Relaxed structures: Pbca PdS2(001) on P63/mmc WSe2(0001)

3 cells of PdS2(001) on 10 of WSe2(0001), with [010] along [1-100]; the film is strained by +2.8% and +0.4% in the plane and −3.6% along its normal. The learned potential PET-MAD placed the film on the substrate, for up to three pairs of terminations. DFT then relaxed up to 6 Å on each side of the interface, with the rest of the substrate held and the rest of the film rigid, and the same atoms of each slab alone.

The interface (36 Pd, 72 S, 80 Se and 40 W atoms), relaxed in r2SCAN+rVV10:
228
Lattice="0 5.7146 0 -16.4966 0 0 0 0 60.48" pbc="T T F"
Se -14.841 0.946 7.47
Se -11.541 0.946 7.47
Se -8.242 0.946 7.47
Se -4.942 0.946 7.47
Se -1.643 0.946 7.47
Se -16.49 3.803 7.47
Se -13.191 3.803 7.47
Se -9.892 3.803 7.47
Se -6.592 3.803 7.47
Se -3.293 3.803 7.47
W -16.493 1.898 9.134
W -13.194 1.898 9.134
W -9.894 1.898 9.134
W -6.595 1.898 9.134
W -3.296 1.898 9.134
W -14.843 4.755 9.134
W -11.544 4.755 9.134
W -8.245 4.755 9.134
W -4.945 4.755 9.134
W -1.646 4.755 9.134
Se -14.843 0.945 10.794
Se -11.544 0.945 10.794
Se -8.245 0.945 10.794
Se -4.945 0.945 10.794
Se -1.646 0.945 10.794
Se -16.493 3.803 10.794
Se -13.193 3.803 10.794
Se -9.894 3.803 10.794
Se -6.595 3.803 10.794
Se -3.296 3.803 10.794
Se -13.197 1.905 14.11
Se -9.898 1.905 14.11
Se -6.599 1.905 14.11
Se -3.299 1.905 14.11
Se 0 1.905 14.11
Se -14.847 4.762 14.11
Se -11.548 4.762 14.11
Se -8.248 4.762 14.11
Se -4.949 4.762 14.11
Se -1.65 4.762 14.11
W -14.847 0.952 15.777
W -11.548 0.952 15.777
W -8.248 0.952 15.777
W -4.949 0.952 15.777
W -1.65 0.952 15.777
W -13.197 3.81 15.777
W -9.898 3.81 15.777
W -6.599 3.81 15.777
W -3.299 3.81 15.777
W 0 3.81 15.777
Se -13.197 1.905 17.443
Se -9.898 1.905 17.443
Se -6.599 1.905 17.443
Se -3.299 1.905 17.443
Se 0 1.905 17.443
Se -14.847 4.762 17.443
Se -11.548 4.762 17.443
Se -8.248 4.762 17.443
Se -4.949 4.762 17.443
Se -1.65 4.762 17.443
Se -14.847 0.952 20.652
Se -11.548 0.952 20.652
Se -8.248 0.952 20.652
Se -4.949 0.952 20.652
Se -1.65 0.952 20.652
Se -13.197 3.81 20.652
Se -9.898 3.81 20.652
Se -6.599 3.81 20.652
Se -3.299 3.81 20.652
Se 0 3.81 20.652
W -13.197 1.905 22.318
W -9.898 1.905 22.318
W -6.599 1.905 22.318
W -3.299 1.905 22.318
W 0 1.905 22.318
W -14.847 4.762 22.318
W -11.548 4.762 22.318
W -8.248 4.762 22.318
W -4.949 4.762 22.318
W -1.65 4.762 22.318
Se -14.847 0.952 23.984
Se -11.548 0.952 23.984
Se -8.248 0.952 23.984
Se -4.949 0.952 23.984
Se -1.65 0.952 23.984
Se -13.197 3.81 23.984
Se -9.898 3.81 23.984
Se -6.599 3.81 23.984
Se -3.299 3.81 23.984
Se 0 3.81 23.984
Se -13.217 1.89 27.271
Se -9.916 1.896 27.274
Se -6.62 1.896 27.273
Se -3.319 1.896 27.267
Se -0.02 1.903 27.273
Se -11.566 4.749 27.273
Se -4.969 4.75 27.269
Se -14.867 4.754 27.269
Se -8.27 4.755 27.275
Se -1.668 4.761 27.272
W -14.87 0.94 28.937
W -11.564 0.94 28.938
W -8.27 0.944 28.941
W -4.966 0.94 28.934
W -1.671 0.953 28.939
W -13.222 3.795 28.935
W -9.916 3.798 28.941
W -6.62 3.802 28.939
W -3.317 3.798 28.935
W -0.018 3.809 28.939
Se -13.219 1.883 30.593
Se -9.917 1.897 30.616
Se -6.612 1.893 30.595
Se -3.326 1.893 30.608
Se -0.018 1.91 30.603
Se -11.574 4.744 30.594
Se -4.962 4.744 30.596
Se -14.863 4.751 30.613
Se -8.27 4.759 30.613
Se -1.672 4.766 30.599
S -5.744 0.245 33.698
S -0.23 0.223 33.669
S -11.218 0.264 33.707
S -12.804 3.118 33.711
S -7.325 3.108 33.694
S -1.803 3.078 33.668
Pd -13.385 0.897 34.302
Pd -7.891 0.901 34.319
Pd -2.388 0.875 34.267
Pd -16.15 3.737 34.283
Pd -5.156 3.743 34.282
Pd -10.65 3.765 34.326
S -15.565 1.527 34.84
S -4.556 1.537 34.845
S -2.978 4.381 34.824
S -10.062 1.556 34.889
S -13.984 4.405 34.868
S -8.475 4.406 34.88
S -12.818 1.565 37.338
S -7.316 1.565 37.34
S -1.819 1.565 37.336
S -11.228 4.423 37.339
S -5.726 4.422 37.335
S -0.23 4.422 37.336
Pd -16.145 0.924 37.922
Pd -10.646 0.924 37.921
Pd -5.147 0.924 37.923
Pd -13.397 3.781 37.922
Pd -7.898 3.782 37.921
Pd -2.399 3.781 37.923
S -13.979 0.28 38.517
S -8.48 0.28 38.517
S -2.981 0.28 38.517
S -15.563 3.138 38.514
S -10.064 3.138 38.514
S -4.565 3.138 38.514
S -11.234 0.284 40.982
S -5.735 0.284 40.982
S -0.236 0.284 40.982
S -12.812 3.14 40.983
S -7.313 3.14 40.983
S -1.814 3.14 40.983
Pd -13.399 0.923 41.566
Pd -7.9 0.923 41.566
Pd -2.401 0.923 41.566
Pd -16.145 3.781 41.564
Pd -10.646 3.781 41.564
Pd -5.147 3.781 41.564
S -15.566 1.564 42.149
S -10.067 1.564 42.149
S -4.568 1.564 42.149
S -13.979 4.419 42.15
S -8.48 4.419 42.15
S -2.981 4.419 42.15
S -12.812 1.559 44.617
S -7.314 1.559 44.617
S -1.815 1.559 44.617
S -11.231 4.418 44.615
S -5.732 4.418 44.615
S -0.233 4.418 44.615
Pd -16.145 0.919 45.199
Pd -10.646 0.919 45.199
Pd -5.147 0.919 45.199
Pd -13.396 3.779 45.199
Pd -7.898 3.779 45.199
Pd -2.399 3.779 45.199
S -13.979 0.28 45.784
S -8.48 0.28 45.784
S -2.981 0.28 45.784
S -15.563 3.138 45.782
S -10.064 3.138 45.782
S -4.565 3.138 45.782
S -11.234 0.284 48.249
S -5.735 0.284 48.249
S -0.236 0.284 48.249
S -12.812 3.14 48.251
S -7.313 3.14 48.251
S -1.814 3.14 48.251
Pd -13.399 0.923 48.834
Pd -7.9 0.923 48.834
Pd -2.401 0.923 48.834
Pd -16.145 3.781 48.832
Pd -10.646 3.781 48.832
Pd -5.147 3.781 48.832
S -15.566 1.566 49.41
S -10.068 1.566 49.41
S -4.569 1.566 49.41
S -13.977 4.422 49.412
S -8.478 4.422 49.412
S -2.979 4.422 49.412
S -12.814 1.552 51.867
S -7.315 1.552 51.867
S -1.817 1.552 51.867
S -11.227 4.41 51.869
S -5.728 4.41 51.869
S -0.23 4.41 51.869
Pd -16.136 0.912 52.41
Pd -10.637 0.912 52.41
Pd -5.139 0.912 52.41
Pd -13.407 3.771 52.406
Pd -7.908 3.771 52.406
Pd -2.409 3.771 52.406
S -13.977 0.265 53.035
S -8.479 0.265 53.035
S -2.98 0.265 53.035
S -15.564 3.121 53.036
S -10.065 3.121 53.036
S -4.566 3.121 53.036

The strained slab of Pbca PdS2(001) alone (36 Pd and 72 S atoms), relaxed in r2SCAN+rVV10:
108
Lattice="0 5.7146 0 -16.4966 0 0 0 0 33.6" pbc="T T F"
S -11.232 0.273 7.107
S -5.733 0.273 7.107
S -0.234 0.273 7.107
S -12.811 3.131 7.107
S -7.312 3.131 7.107
S -1.813 3.131 7.107
Pd -13.383 0.925 7.741
Pd -7.884 0.925 7.741
Pd -2.385 0.925 7.741
Pd -16.158 3.782 7.742
Pd -10.659 3.782 7.741
Pd -5.16 3.782 7.742
S -15.565 1.566 8.284
S -10.066 1.566 8.284
S -4.567 1.566 8.284
S -13.976 4.424 8.284
S -8.477 4.424 8.283
S -2.979 4.424 8.284
S -12.816 1.574 10.759
S -7.317 1.574 10.759
S -1.818 1.574 10.759
S -11.227 4.432 10.758
S -5.729 4.432 10.758
S -0.23 4.432 10.758
Pd -16.145 0.932 11.342
Pd -10.646 0.932 11.342
Pd -5.147 0.932 11.342
Pd -13.397 3.79 11.341
Pd -7.898 3.79 11.341
Pd -2.399 3.79 11.341
S -13.979 0.289 11.933
S -8.48 0.289 11.933
S -2.981 0.289 11.933
S -15.563 3.147 11.931
S -10.064 3.147 11.931
S -4.565 3.147 11.931
S -11.234 0.293 14.399
S -5.735 0.293 14.399
S -0.236 0.293 14.399
S -12.812 3.15 14.4
S -7.313 3.15 14.4
S -1.814 3.15 14.4
Pd -13.399 0.932 14.983
Pd -7.9 0.932 14.983
Pd -2.401 0.932 14.983
Pd -16.145 3.79 14.981
Pd -10.646 3.79 14.981
Pd -5.147 3.79 14.981
S -15.566 1.573 15.566
S -10.067 1.573 15.566
S -4.568 1.573 15.566
S -13.979 4.428 15.566
S -8.48 4.428 15.566
S -2.981 4.428 15.566
S -12.812 1.568 18.034
S -7.314 1.568 18.034
S -1.815 1.568 18.034
S -11.231 4.427 18.032
S -5.732 4.427 18.032
S -0.233 4.427 18.032
Pd -16.145 0.928 18.615
Pd -10.646 0.928 18.615
Pd -5.147 0.928 18.615
Pd -13.397 3.788 18.615
Pd -7.898 3.788 18.615
Pd -2.399 3.788 18.615
S -13.979 0.289 19.201
S -8.48 0.289 19.201
S -2.981 0.289 19.201
S -15.563 3.147 19.198
S -10.064 3.147 19.198
S -4.565 3.147 19.198
S -11.234 0.293 21.666
S -5.735 0.293 21.666
S -0.236 0.293 21.666
S -12.812 3.15 21.667
S -7.313 3.15 21.667
S -1.814 3.15 21.667
Pd -16.145 3.79 22.248
Pd -10.646 3.79 22.248
Pd -5.147 3.79 22.248
Pd -13.399 0.932 22.25
Pd -7.9 0.932 22.25
Pd -2.401 0.932 22.25
S -15.567 1.575 22.826
S -10.068 1.575 22.826
S -4.569 1.575 22.826
S -13.977 4.431 22.828
S -8.478 4.431 22.828
S -2.979 4.431 22.828
S -12.814 1.561 25.284
S -7.316 1.561 25.284
S -1.817 1.561 25.284
S -11.227 4.419 25.286
S -5.729 4.419 25.286
S -0.23 4.419 25.286
Pd -16.136 0.921 25.827
Pd -10.637 0.921 25.827
Pd -5.139 0.921 25.827
Pd -13.407 3.78 25.822
Pd -7.908 3.78 25.822
Pd -2.409 3.78 25.822
S -13.977 0.274 26.452
S -8.479 0.274 26.452
S -2.98 0.274 26.452
S -15.564 3.13 26.453
S -10.065 3.13 26.453
S -4.566 3.13 26.453
